Relaxed surfaces of BaCN2 (I4/mcm)

Miller indices refer to the conventional cell with roughly a = 6.0 Å, c = 7.1 Å. A slab's termination, or an adsorbate's site, needn't be the most stable one. Unless it was free, the lattice is the bulk crystal's, which may come from another functional.

A (101) slab (12 Ba, 12 C and 24 N atoms), relaxed in r2SCAN:
48
Lattice="6.0311 0 0 0 9.3803 0 0 0 29.6578" pbc="T T F"
Ba 0.164 1.393 8.053
N 4.182 3.101 8.249
N 0.814 8.33 8.505
C 3.147 2.825 8.836
C 0.017 7.664 9.167
N 2.103 2.52 9.446
N 5.25 7.02 9.849
Ba 5.942 4.344 10.2
Ba 2.99 8.521 10.219
N 5.149 1.327 10.594
N 2.055 6.108 10.951
C 6.024 0.801 11.29
C 2.973 5.506 11.493
N 0.869 0.28 11.981
N 3.893 4.904 12.058
Ba 2.986 2.181 12.382
Ba 5.989 6.896 12.627
N 0.826 4.059 12.968
N 3.846 8.844 12.996
C 5.99 3.531 13.665
C 2.975 8.277 13.66
N 2.107 7.708 14.321
N 5.119 3.004 14.361
Ba 5.992 0.33 14.826
Ba 2.977 4.858 14.832
N 2.104 2.185 15.296
N 5.122 6.861 15.336
C 2.974 1.658 15.993
C 5.991 6.292 15.998
N 3.842 1.13 16.69
N 0.83 5.725 16.662
Ba 2.973 7.673 17.03
Ba 6.001 3.008 17.276
N 0.878 0.285 17.6
N 3.884 4.909 17.677
C 5.988 9.063 18.164
C 3.009 4.388 18.368
N 5.071 8.461 18.707
N 2.133 3.861 19.064
Ba 6.005 6.047 19.438
Ba 2.926 0.845 19.457
N 2.234 7.549 19.809
N 5.118 2.669 20.212
C 3.032 6.905 20.491
C 0.131 2.364 20.822
N 3.83 6.239 21.153
N 1.166 2.087 21.409
Ba 3.18 3.795 21.605

A (001) slab (6 Ba, 6 C and 12 N atoms), relaxed in r2SCAN:
24
Lattice="6.0311 0 0 0 6.0311 0 0 0 26.5766" pbc="T T F"
C 0 3.016 8.347
N 5.16 2.144 8.375
N 0.871 3.887 8.375
Ba 0 0 9.696
Ba 3.016 3.016 9.696
C 3.016 0 11.476
N 3.886 0.871 11.469
N 0.872 2.144 11.517
C 0 3.016 11.511
N 5.159 3.888 11.517
N 2.145 5.16 11.469
Ba 0 0 13.288
Ba 3.016 3.016 13.288
C 3.016 0 15.1
N 2.145 0.871 15.107
N 5.159 2.144 15.059
C 0 3.016 15.066
N 0.872 3.888 15.059
N 3.886 5.16 15.107
Ba 0 0 16.881
Ba 3.016 3.016 16.881
N 0.871 2.144 18.202
C 0 3.016 18.23
N 5.16 3.887 18.202
